Relaxed structures: I-4 Cu2ZnGeTe4(001) on Fm-3m PbS(100)

2 cells of Cu2ZnGeTe4(001) on 4 of PbS(100), with [110] along [011]; the film is strained by −0.8% and −0.8% in the plane and +1.0% along its normal. The learned potential PET-MAD placed the film on the substrate, for up to three pairs of terminations. DFT then relaxed up to 6 Å on each side of the interface, with the rest of the substrate held and the rest of the film rigid, and the same atoms of each slab alone.

The interface (16 Cu, 8 Ge, 32 Pb, 32 S, 32 Te and 8 Zn atoms), relaxed in r2SCAN+rVV10:
128
Lattice="8.4066 0 0 0 8.4066 0 0 0 60.48" pbc="T T F"
Pb 2.106 2.104 7.533
Pb 6.309 2.104 7.533
Pb 2.106 6.307 7.533
Pb 6.309 6.307 7.533
S 0.006 0.008 7.579
S 4.209 0.008 7.579
S 0.006 4.211 7.579
S 4.209 4.211 7.579
S 2.107 2.099 10.31
S 6.31 2.099 10.31
S 2.107 6.302 10.31
S 6.31 6.302 10.31
Pb 0.003 4.201 10.354
Pb 4.206 4.201 10.354
Pb 0.003 8.404 10.354
Pb 4.206 8.404 10.354
S 0 0 13.463
S 4.203 0 13.463
Pb 2.102 2.102 13.463
Pb 6.305 2.102 13.463
S 0 4.203 13.463
S 4.203 4.203 13.463
Pb 2.102 6.305 13.463
Pb 6.305 6.305 13.463
Pb 0 0 16.435
Pb 4.203 0 16.435
S 2.102 2.102 16.435
S 6.305 2.102 16.435
Pb 0 4.203 16.435
Pb 4.203 4.203 16.435
S 2.102 6.305 16.435
S 6.305 6.305 16.435
S 0 0 19.407
S 4.203 0 19.407
Pb 2.102 2.102 19.407
Pb 6.305 2.102 19.407
S 0 4.203 19.407
S 4.203 4.203 19.407
Pb 2.102 6.305 19.407
Pb 6.305 6.305 19.407
Pb 0 0 22.379
Pb 4.203 0 22.379
S 2.102 2.102 22.379
S 6.305 2.102 22.379
Pb 0 4.203 22.379
Pb 4.203 4.203 22.379
S 2.102 6.305 22.379
S 6.305 6.305 22.379
Pb 6.292 2.101 25.313
S 8.392 0.019 25.418
Pb 2.081 2.102 25.442
S 8.392 4.186 25.415
Pb 2.111 6.308 25.353
Pb 6.267 6.309 25.402
S 4.191 0.024 25.493
S 4.189 4.181 25.491
S 2.062 6.304 28.127
S 6.245 6.303 28.156
S 6.182 2.103 28.28
Pb 0.035 4.346 28.299
Pb 0.046 8.274 28.286
S 2.032 2.1 28.401
Pb 4.198 4.27 28.391
Pb 4.197 8.346 28.428
Cu 0.897 2.121 30.438
Ge 6.818 2.101 30.58
Te 5.555 4.242 31.541
Te 1.366 4.495 31.48
Te 1.271 8.135 31.49
Te 5.682 8.277 31.504
Zn 3.441 0.074 32.878
Cu 3.391 4.141 32.953
Zn 7.72 4.31 33.031
Cu 7.739 0.013 33.072
Te 3.529 2.141 34.504
Te 7.622 2.101 34.507
Te 3.434 6.256 34.452
Te 7.736 6.404 34.575
Ge 1.374 2.103 36.023
Cu 5.579 2.102 36.019
Cu 1.375 6.305 36.019
Ge 5.577 6.306 36.023
Te 5.538 0.048 37.543
Te 5.625 4.158 37.544
Te 1.335 4.251 37.543
Te 1.421 8.361 37.544
Cu 3.48 0.005 39.032
Zn 7.683 0.006 39.038
Zn 3.479 4.21 39.038
Cu 7.683 4.209 39.032
Te 3.433 2.059 40.526
Te 7.72 2.155 40.528
Te 7.637 6.263 40.526
Te 3.517 6.358 40.528
Cu 1.375 2.102 42.044
Ge 5.577 2.103 42.049
Ge 1.374 6.306 42.049
Cu 5.579 6.305 42.044
Te 1.335 0.048 43.569
Te 1.421 4.158 43.57
Te 5.538 4.251 43.569
Te 5.625 8.361 43.57
Zn 3.479 0.006 45.063
Cu 7.683 0.005 45.058
Cu 3.48 4.209 45.058
Zn 7.683 4.21 45.063
Te 7.637 2.059 46.551
Te 3.517 2.155 46.553
Te 3.433 6.263 46.551
Te 7.72 6.358 46.553
Ge 1.374 2.103 48.074
Cu 5.579 2.102 48.07
Cu 1.375 6.305 48.07
Ge 5.577 6.306 48.074
Te 5.438 0.036 49.535
Te 5.641 4.184 49.566
Te 1.369 8.357 49.644
Te 1.334 4.226 49.653
Zn 7.604 0.17 51.131
Zn 3.502 4.088 51.123
Cu 7.66 4.189 51.133
Cu 3.446 8.318 51.212
Cu 5.652 7.134 51.827
Te 4.164 2.01 52.633
Te 7 2.23 52.647
Te 7.904 6.289 52.66
Te 3.562 6.118 52.869
Ge 1.638 7.978 52.965

The strained slab of I-4 Cu2ZnGeTe4(001) alone (16 Cu, 8 Ge, 32 Te and 8 Zn atoms), relaxed in r2SCAN+rVV10:
64
Lattice="8.4066 0 0 0 8.4066 0 0 0 35.84" pbc="T T F"
Ge 6.73 1.961 7.057
Te 1.239 4.496 7.373
Te 1.264 8.061 7.452
Te 5.528 8.136 7.452
Te 5.357 4.098 7.612
Cu 0.599 2.08 7.905
Zn 3.341 0.014 8.912
Zn 7.582 4.493 8.935
Cu 7.62 0.174 8.975
Cu 3.123 4.093 8.978
Te 3.477 2.117 10.518
Te 7.586 2.235 10.537
Te 3.377 6.218 10.486
Te 7.693 6.539 10.546
Ge 1.327 2.118 12.031
Cu 5.532 2.117 12.027
Cu 1.328 6.32 12.027
Ge 5.53 6.321 12.031
Te 5.491 0.063 13.551
Te 5.578 4.172 13.552
Te 1.288 4.266 13.551
Te 1.374 8.376 13.552
Cu 3.433 0.02 15.04
Zn 7.636 0.021 15.046
Zn 3.432 4.224 15.046
Cu 7.636 4.223 15.04
Te 3.386 2.074 16.534
Te 7.673 2.169 16.535
Te 7.59 6.277 16.534
Te 3.47 6.372 16.535
Cu 1.328 2.117 18.052
Ge 5.53 2.118 18.056
Ge 1.327 6.321 18.056
Cu 5.532 6.32 18.052
Te 1.288 0.063 19.577
Te 1.374 4.172 19.578
Te 5.491 4.266 19.577
Te 5.578 8.376 19.578
Zn 3.432 0.021 21.071
Cu 7.636 0.02 21.065
Cu 3.433 4.223 21.065
Zn 7.636 4.224 21.071
Te 7.59 2.074 22.559
Te 3.47 2.169 22.561
Te 3.386 6.277 22.559
Te 7.673 6.372 22.561
Ge 1.327 2.118 24.082
Cu 5.532 2.117 24.077
Cu 1.328 6.32 24.077
Ge 5.53 6.321 24.082
Te 5.391 0.051 25.543
Te 5.594 4.199 25.574
Te 1.287 4.241 25.661
Te 1.322 8.371 25.652
Zn 7.557 0.185 27.139
Zn 3.455 4.103 27.13
Cu 7.613 4.203 27.141
Cu 3.399 8.332 27.219
Cu 5.604 7.148 27.834
Te 4.117 2.024 28.641
Te 6.953 2.245 28.655
Te 7.856 6.303 28.668
Te 3.514 6.132 28.877
Ge 1.591 7.992 28.973
